Relaxed structures: amorphous Si52Mg37Al11 oxide

A learned potential made each cell by melting and quenching, and DFT then relaxed it at 0 K.

A cell of the glass, with its volume free (Al4Mg14O60Si20), relaxed in r2SCAN+rVV10:
98
Lattice="10.584 0 0 0 10.584 0 0 0 10.584" pbc="T T T"
O 3.035 6.544 0.016
Mg 6.408 0.977 0.076
Si 9.673 7.212 0.317
Mg 3.284 10.294 0.278
Si 9.303 10.164 0.354
O 7.467 4.392 0.526
O 0.598 6.935 0.733
Al 5.802 3.64 0.873
O 8.035 0.362 0.959
O 4.962 5.164 1.069
O 1.78 4.08 1.263
O 8.713 6.489 1.383
O 2.153 0.56 1.504
Al 0.255 3.325 1.54
O 3.685 8.701 1.487
O 10.449 9.793 1.455
Mg 2.292 7.328 1.664
O 4.954 0.264 1.783
Si 8.209 5.022 1.826
O 6.564 2.335 1.945
O 10.413 1.697 2.03
O 4.165 2.832 2.008
Si 0.753 0.371 2.152
Mg 8.455 1.89 2.303
O 9.353 3.975 2.302
Si 5.165 1.721 2.596
Al 2.912 4.004 2.703
Si 4.392 9.474 2.723
O 7.12 5.153 2.999
O 2.498 5.862 3.024
O 5.669 8.881 3.51
O 1.721 3.034 3.614
O 3.374 9.918 3.848
O 0.577 10.513 3.79
O 8.501 0.717 3.89
O 5.501 1.328 4.117
O 4.163 4.07 4.14
Mg 6.829 10.339 4.132
O 1.568 8.031 4.213
Si 1.791 6.457 4.372
Si 7.124 5.244 4.607
Si 9.88 0.584 4.7
O 0.457 5.591 4.708
Al 1.974 9.732 4.826
O 5.696 6.114 4.898
O 10.426 2.026 5.127
Si 1.447 2.418 5.066
O 8.435 6.059 5.101
Si 4.332 5.208 5.237
O 6.944 3.808 5.294
Mg 5.271 2.75 5.437
Mg 5.784 8.073 5.436
O 7.454 9.015 5.431
O 2.276 1.066 5.454
O 3.024 6.179 5.513
Si 9.844 5.545 5.834
O 9.783 10.128 5.942
O 1.741 3.501 6.251
O 4.509 4.43 6.639
O 2.024 9.435 6.598
Si 8.41 9.529 6.596
O 9.512 4.268 6.69
O 10.442 6.701 6.84
O 4.979 10.134 6.82
Mg 7.826 3.37 7.013
Mg 3.132 0.496 7.162
O 5.905 2.043 7.223
O 7.646 0.196 7.29
O 5.767 7.336 7.301
Si 6.076 0.462 7.643
Mg 3.082 5.691 7.57
O 8.727 8.425 7.731
Si 1.798 3.122 7.845
O 3.17 7.534 8.021
O 3.146 2.248 8.087
Si 9.967 7.487 8.139
Si 2.121 8.735 8.061
O 0.558 2.158 8.225
O 7.162 5.13 8.213
Mg 4.814 3.236 8.427
Si 6.007 6.206 8.405
Mg 4.829 8.745 8.459
O 1.86 4.562 8.598
O 8.497 2.62 8.702
O 0.658 8.344 8.661
O 4.656 5.257 8.949
O 2.939 9.852 8.971
O 5.797 10.487 9.164
Si 9.916 2.124 9.276
Mg 8.556 4.49 9.448
O 9.55 6.429 9.382
O 9.921 0.573 9.799
O 5.702 7.146 9.827
O 5.541 2.628 10.088
O 10.204 3.328 10.399
Mg 1.53 5.315 10.373
Si 4.535 6.092 10.441
O 9.012 8.633 10.463

A cell of the glass, with its volume free (Al4Mg14O60Si20), relaxed in r2SCAN+rVV10:
98
Lattice="10.6922 0 0 0 10.6922 0 0 0 10.6922" pbc="T T T"
O 8.428 2.285 0.038
O 10.341 0.374 0.086
O 2.986 1.855 0.487
Mg 6.721 6.962 0.813
Al 9.922 6.448 1.121
O 5.918 0.929 1.153
Al 0.622 3.655 1.278
Mg 3.445 8.798 1.281
O 4.901 3.878 1.438
O 5.221 7.888 1.492
Si 8.636 2.459 1.646
O 10.525 8.02 1.587
O 8.304 6.284 1.828
O 10.212 2.474 1.942
O 0.216 5.226 1.875
Mg 10.365 0.305 2.144
O 1.607 0.488 2.122
Si 2.58 1.821 2.059
O 8.337 0.977 2.298
O 7.887 3.703 2.33
Si 6.726 0.49 2.437
O 1.927 3.288 2.382
O 6.969 9.558 2.618
O 2.222 8.322 2.763
Si 5.561 8.771 2.813
O 4.321 9.782 2.841
Si 4.703 4.668 2.852
Si 7.718 5.215 2.911
O 6.103 5.599 2.901
O 3.376 5.587 2.986
Si 0.617 8.156 3.002
O 3.499 1.498 3.343
Mg 1.411 5.112 3.461
O 0.081 9.581 3.737
Mg 2.692 10.32 3.78
O 6.304 1.125 3.858
O 0.431 6.932 4.033
O 4.978 3.689 4.076
Mg 3.526 7.186 4.115
O 5.541 7.864 4.151
Al 4.878 1.994 4.256
O 8.128 5.522 4.437
Mg 6.247 6.178 5.036
O 0.548 4.71 5.263
O 3.355 8.653 5.349
Mg 9.813 6.181 5.384
O 4.307 5.857 5.514
O 8.897 8.441 5.501
Al 10.352 9.415 5.476
O 2.186 0.121 5.803
O 4.43 1.714 5.931
Mg 5.264 8.744 5.926
O 9.896 0.233 6.322
Si 2.353 9.315 6.432
O 0.887 8.66 6.483
Si 0.987 4.024 6.622
O 6.575 7.431 6.55
O 6.053 10.404 6.567
O 0.525 2.462 6.711
O 2.652 3.853 6.705
Si 3.911 4.986 6.788
Si 8.108 7.867 6.804
Mg 7.956 0.359 7.033
Mg 2.7 1.591 7.049
Si 5.291 1.02 7.104
O 8.957 6.615 7.307
O 5.184 4.166 7.358
Si 10.674 1.125 7.482
O 6.628 1.929 7.518
O 3.329 6.091 7.834
O 3.288 9.17 7.791
O 0.39 4.819 7.893
O 8.022 9.177 7.856
Si 6.378 3.429 8.214
O 7.716 4.211 8.243
O 4.262 1.029 8.347
O 1.267 0.717 8.353
O 9.33 1.297 8.44
Mg 8.078 5.902 9.044
Si 3.991 9.12 9.239
O 5.615 9.304 9.171
Si 7.246 9.147 9.329
Si 3.109 6.211 9.42
Si 0.393 5.077 9.492
O 5.617 3.069 9.682
O 1.552 6.186 9.808
O 3.695 7.641 9.918
Si 9.03 0.928 10.031
O 7.64 7.765 9.999
O 7.81 10.533 9.954
O 3.824 4.974 10.126
O 9.765 5.821 10.125
O 0.669 3.674 10.237
Mg 1.646 0.567 10.33
Mg 4.692 1.27 10.399
O 6.428 5.417 10.442
O 3.325 10.047 10.385
Si 5.243 4.375 10.629

A cell of the glass, with its volume free (Al4Mg15O61Si20), relaxed in r2SCAN+rVV10:
100
Lattice="10.6642 0 0 0 10.6642 0 0 0 10.6642" pbc="T T T"
O 6.85 0.143 0.2
O 7.597 3.648 0.374
Mg 0.297 9.572 0.386
O 9.054 10.176 0.417
O 0.701 5.418 0.538
Al 6.927 5.261 0.749
O 0.783 0.91 0.848
Si 9.157 4.155 0.777
Si 2.317 0.539 1.143
O 8.605 5.758 1.116
O 3.896 4.703 1.238
O 10.508 7.785 1.284
O 2.231 9.526 1.257
O 5.226 2.381 1.7
Si 0.83 6.486 1.709
Si 7.778 10.533 1.698
O 2.354 7.034 1.94
O 9.81 3.516 2.09
Mg 10.216 1.582 2.165
O 8.291 1.245 2.348
Si 4.815 3.822 2.251
O 6.186 4.836 2.358
O 6.582 7.516 2.524
Si 2.696 8.498 2.508
O 6.285 10.218 2.526
O 2.9 0.99 2.56
Mg 9.176 7.317 2.736
O 4.274 8.74 2.721
O 8.582 9.349 2.65
Mg 4.808 0.882 3.056
O 0.164 6.044 3.116
Si 5.814 8.783 3.176
O 0.099 0.103 3.449
Al 6.562 6.104 3.552
O 4.286 3.715 3.799
Mg 9.744 4.624 3.867
O 1.965 8.816 3.904
Si 9.538 9.813 3.934
O 8.234 6.12 4.103
Mg 1.977 0.136 4.182
Mg 7.875 1.572 4.261
O 6.007 1.834 4.26
O 9.808 8.293 4.511
O 5.435 6.207 4.842
O 6.068 8.836 4.769
O 3.944 0.161 4.923
Si 5.232 3.022 4.947
O 9.088 3.071 4.891
O 8.734 10.657 5.028
Mg 0.985 7.836 5.327
O 6.289 3.982 5.692
Al 8.667 7.026 5.673
O 1.968 1.287 5.893
O 10.202 6.18 5.962
O 0.96 3.918 6.118
Si 3.554 0.991 6.214
O 4.32 2.491 6.227
Si 5.991 5.541 6.201
Si 9.009 2.663 6.447
O 2.055 6.407 6.411
Si 6.372 8.864 6.371
O 7.654 1.764 6.526
O 8.004 8.53 6.527
Si 0.814 5.436 6.638
O 7.43 6.102 6.67
O 0.47 9.145 6.801
Mg 9.427 10.126 6.811
Al 1.091 2.383 6.919
O 6.117 10.401 6.879
O 10.166 1.652 6.979
O 5.524 7.872 7.318
O 4.985 5.291 7.437
O 8.849 3.866 7.505
Si 6.943 0.862 7.662
O 3.623 0.644 7.812
Mg 3.577 6.836 7.765
Mg 5.073 3.352 7.934
O 0.365 5.21 8.247
O 2.575 8.352 8.339
Si 1.162 9.029 8.293
O 8.166 0.04 8.47
O 1.903 2.508 8.541
Mg 6.892 6.949 8.546
O 6.17 1.829 8.631
Si 9.492 4.727 8.682
O 1.297 10.615 8.874
Si 2.513 1.009 8.965
O 8.59 5.957 9.11
O 0.013 8.532 9.348
O 3.145 5.575 9.447
Mg 1.519 4.506 9.742
O 7.699 8.368 9.739
O 4.833 3.566 9.814
Si 7.922 9.935 9.919
O 9.892 3.803 9.989
Mg 9.461 7.305 10.25
Si 4.355 5.013 10.324
O 5.746 5.959 10.335
O 3.175 0.974 10.461
Mg 6.097 2.185 10.594

A cell of the glass, with its volume free (Al4Mg14O60Si20), relaxed in r2SCAN+rVV10:
98
Lattice="10.6186 0 0 0 10.6186 0 0 0 10.6186" pbc="T T T"
Mg 9.754 5.12 0.083
O 8.051 1.06 0.249
O 1.131 5.038 0.239
O 6.017 7.772 0.408
Al 10.544 8.8 0.366
O 8.22 3.88 0.451
Si 0.258 1.235 0.606
Si 4.917 1.444 0.742
O 6.075 2.597 0.742
O 1.765 1.756 0.969
Si 8.254 2.411 1.139
O 8.93 8.363 1.061
O 0.195 10.358 1.206
O 5.166 10.514 1.306
O 9.886 2.206 1.416
O 6.015 5.22 1.363
Mg 1.854 6.51 1.395
Si 5.324 6.737 1.54
O 3.738 6.763 1.461
O 9.463 5.923 1.943
O 4.079 2.11 2.038
Si 9.464 7.485 2.314
O 0.431 8.002 2.282
Si 2.523 1.699 2.41
Mg 5.683 3.514 2.565
O 7.725 2.699 2.661
O 2.512 0.16 2.928
Mg 8.586 4.552 2.918
O 5.809 7.305 2.975
Mg 0.725 9.829 3.083
Mg 4.36 10.104 3.152
O 1.999 2.839 3.41
O 1.526 5.473 3.403
O 8.601 7.927 3.614
O 10.086 3.555 3.696
Si 0.976 3.972 3.922
Mg 8.986 1.868 4.035
Al 6.884 8.155 3.97
O 5.997 9.669 4.144
O 10.304 0.305 4.333
O 5.566 3.968 4.351
O 7.866 5.326 4.511
O 7.386 1.11 4.83
O 4.426 0.757 4.95
Si 1.386 6.129 4.974
O 0.172 7.098 5.139
Si 6.066 0.298 5.225
Si 6.697 4.521 5.302
Mg 8.917 6.812 5.386
O 1.051 4.538 5.526
O 2.782 6.72 5.525
O 1.799 1.161 5.559
O 2.964 9.327 5.566
O 7.118 7.761 5.667
Si 0.21 0.838 5.784
Si 3.133 0.322 5.945
O 9.866 2.129 6.107
O 7.369 3.425 6.321
O 5.993 5.537 6.486
Si 3.175 7.97 6.489
Mg 7.885 1.571 6.748
O 6.17 0.194 6.812
Mg 10.04 4.052 6.829
Si 6.17 7.135 6.809
O 4.742 7.858 6.89
O 8.969 5.744 7.053
O 0.125 10.445 7.052
O 3.339 0.484 7.508
O 4.357 3.097 7.494
Mg 6.172 3.788 7.812
O 2.297 7.981 7.835
Mg 5.016 1.212 8.046
O 7.061 7.266 8.186
O 8.739 0.543 8.291
Si 8.2 6.028 8.43
O 2.637 5.226 8.505
Si 10.335 10.514 8.65
O 6.733 1.961 8.692
Si 3.678 3.942 8.676
O 10.608 4.233 8.7
O 7.304 4.795 8.976
Mg 2.429 1.11 9.19
O 1.415 10.045 9.16
O 2.388 3.075 9.346
Si 2.271 8.655 9.316
Si 7.522 0.713 9.367
Si 1.417 4.472 9.37
O 9.692 9.26 9.472
O 0.107 1.29 9.604
O 4.923 4.325 9.614
O 6.654 9.953 9.602
O 9.003 6.592 9.686
O 3.74 9.026 9.824
O 4.254 1.236 9.937
Mg 7.88 8.245 10.007
O 1.376 7.871 10.446
Al 6.468 4.282 10.51
Al 5.269 9.298 10.544

A cell of the glass, with its volume free (Al4Mg14O60Si20), relaxed in r2SCAN+rVV10:
98
Lattice="10.814 0 0 0 10.814 0 0 0 10.814" pbc="T T T"
Al 8.464 7.034 0.097
O 9.425 8.509 0.066
Si 7.927 1.023 0.338
Si 6.239 3.523 0.43
O 9.483 1.282 0.525
O 9.586 3.795 0.745
Si 0.34 3.376 0.803
Al 0.177 0.498 0.908
O 6.947 2.157 0.949
O 3.173 8.534 0.872
O 3.533 6.012 0.97
O 7.464 10.406 1.063
O 1.098 2.01 1.252
Mg 1.439 6.086 1.264
O 5.854 4.486 1.619
O 8.39 6.653 1.838
O 0.916 4.372 1.99
O 0.829 7.837 2.041
Mg 9.807 8.68 2.042
Al 4.665 5.572 2.291
Si 2.309 8.547 2.254
Mg 2.588 3.133 2.406
O 2.193 10.132 2.523
O 10.408 10.557 2.465
Si 6.985 10.171 2.63
O 5.445 9.85 2.844
O 5.79 6.905 2.945
Si 7.414 7.136 3.049
O 7.857 8.783 3.031
O 3.422 1.605 3.2
O 3.567 4.593 3.294
O 3.054 7.664 3.411
O 7.179 0.716 3.471
O 10.135 2.237 3.484
Mg 10.331 4.163 3.597
Si 2.608 0.308 3.741
Si 10.539 0.717 3.786
Mg 5.175 0.791 4.003
O 8.368 4.052 4.042
Mg 4.741 8.493 4.016
O 1.193 0.657 4.441
Mg 8.261 2.092 4.35
O 7.92 6.574 4.484
O 3.648 10.363 4.693
O 9.42 0.291 4.885
O 0.618 5.266 4.921
Mg 2.507 6.396 4.905
Mg 3.94 3.672 5.037
O 5.413 2.366 5.217
Si 7.925 5.085 5.193
O 4.087 5.609 5.775
O 10.561 9.074 5.819
O 6.512 4.762 5.9
O 5.233 8.664 5.931
O 2.62 2.651 6.014
O 2.153 7.984 6.097
O 7.92 9.382 6.195
Si 9.377 10.112 6.189
O 7.846 2.006 6.313
O 9.117 4.975 6.305
O 5.887 0.212 6.436
Si 10.686 5.367 6.373
Mg 3.37 9.525 6.417
Si 6.255 1.804 6.466
Si 6.378 9.489 6.715
Si 5.325 5.478 6.809
Si 0.719 8.195 6.807
O 10.735 6.82 6.997
O 2.403 0.168 7.303
Si 2.423 1.781 7.308
O 0.619 4.455 7.497
O 9.687 0.09 7.561
O 6.092 6.637 7.57
O 5.967 2.28 7.999
O 4.728 4.499 7.98
Mg 8.541 1.594 8.114
O 0.894 1.989 8.117
O 0.798 8.862 8.243
O 6.363 9.205 8.325
O 3.371 2.284 8.541
Mg 0.725 10.768 8.492
Si 4.745 3.08 8.719
Si 0.355 3.414 8.656
O 9.516 3.284 8.948
Al 5.842 7.602 8.953
O 4.216 7.467 9.48
O 7.71 0.641 9.603
Mg 7.685 9.48 9.913
O 9.314 5.834 9.97
O 0.934 3.79 10.134
Mg 0.467 8.465 10.092
O 7.321 4.153 10.181
Si 8.911 4.309 10.152
O 4.951 3.178 10.321
O 1.672 6.92 10.331
O 6.977 7.619 10.269
O 0.743 10.385 10.426
Si 3.23 7.235 10.687

A cell of the glass, with its volume free (Al4Mg14O60Si20), relaxed in r2SCAN+rVV10:
98
Lattice="10.7433 0 0 0 10.7433 0 0 0 10.7433" pbc="T T T"
O 5.459 2.789 0.243
O 1.025 3.411 0.346
O 6.999 6.614 0.285
O 0.568 0.577 0.763
O 3.254 1.706 0.943
Si 6.878 2.784 1.007
O 4.561 7.216 1.106
O 3.005 4.913 1.316
O 7.11 9.055 1.302
O 9.234 6.977 1.364
Si 7.662 7.545 1.485
Si 1.526 4.241 1.646
O 0.46 5.491 1.551
Mg 4.383 3.509 1.733
O 5.02 10.567 1.706
O 7.115 1.4 1.902
Si 3.841 0.87 2.175
Al 3.522 6.391 2.187
O 6.537 3.845 2.262
Al 0.846 0.211 2.429
Al 6.794 10.425 2.435
Si 10.004 6.015 2.481
O 0.465 9.265 2.499
O 2.332 7.415 2.805
O 1.654 3.492 3.024
O 7.288 7.112 3.004
O 2.525 0.462 3.082
O 4.489 2.048 3.189
O 8.412 10.201 3.327
O 9.152 5.02 3.358
Si 1.06 8.138 3.409
O 10.61 1.015 3.617
Mg 7.201 5.161 3.567
O 4.263 5.564 3.566
Mg 6.47 2.333 3.68
O 10.635 6.98 3.659
Mg 2.678 2.362 4.149
O 6.112 9.883 4.148
Si 9.191 0.601 4.228
Mg 7.845 8.529 4.268
O 8.204 1.841 4.515
O 1.378 8.657 4.933
Si 3.786 5.402 5.098
Mg 9.545 6.137 5.231
O 3.983 8.65 5.163
O 6.201 3.335 5.295
O 7.658 5.62 5.44
Si 5.451 9.203 5.429
O 3.413 3.844 5.468
O 2.558 6.418 5.585
O 9.135 8.067 5.659
O 9.392 10.678 5.735
O 6.45 7.928 5.812
Si 2.614 8.075 5.772
O 5.054 5.792 6.019
Mg 7.786 2.639 6.236
Al 4.857 3.16 6.349
Si 6.546 6.303 6.337
O 4.386 1.492 6.63
Si 9.474 9.321 6.592
O 10.418 5.396 6.775
O 5.604 9.929 6.89
O 2.512 8.438 7.338
O 0.11 9.245 7.384
Si 5.443 0.707 7.583
O 6.877 1.467 7.563
Mg 1.464 5.853 7.574
O 8.904 3.289 7.761
O 8.345 9.433 7.83
O 6.877 6.438 7.899
O 5.177 3.807 7.96
Mg 6.611 8.424 8.005
Si 9.893 4.538 8.057
O 3.237 5.753 8.115
Si 1.245 8.66 8.367
O 0.711 4.085 8.549
Si 4.167 4.727 8.812
O 0.865 7.212 8.943
O 4.889 0.414 9.077
Mg 8.118 1.875 9.106
O 1.495 1.623 9.226
O 9.902 0.427 9.259
O 9.272 5.438 9.25
Si 8.771 9.945 9.408
O 3.149 3.56 9.494
O 1.496 9.789 9.496
Si 1.55 3.19 9.608
Mg 7.357 5.073 9.552
O 5.526 8.286 9.623
O 7.492 0.035 9.895
O 5.171 5.48 9.893
Si 0.682 0.388 9.953
Mg 4.1 1.876 9.996
O 9.271 8.654 10.13
Mg 10.105 6.951 10.187
Si 5.427 6.975 10.55
O 7.902 3.231 10.571
Mg 5.756 10.04 10.556
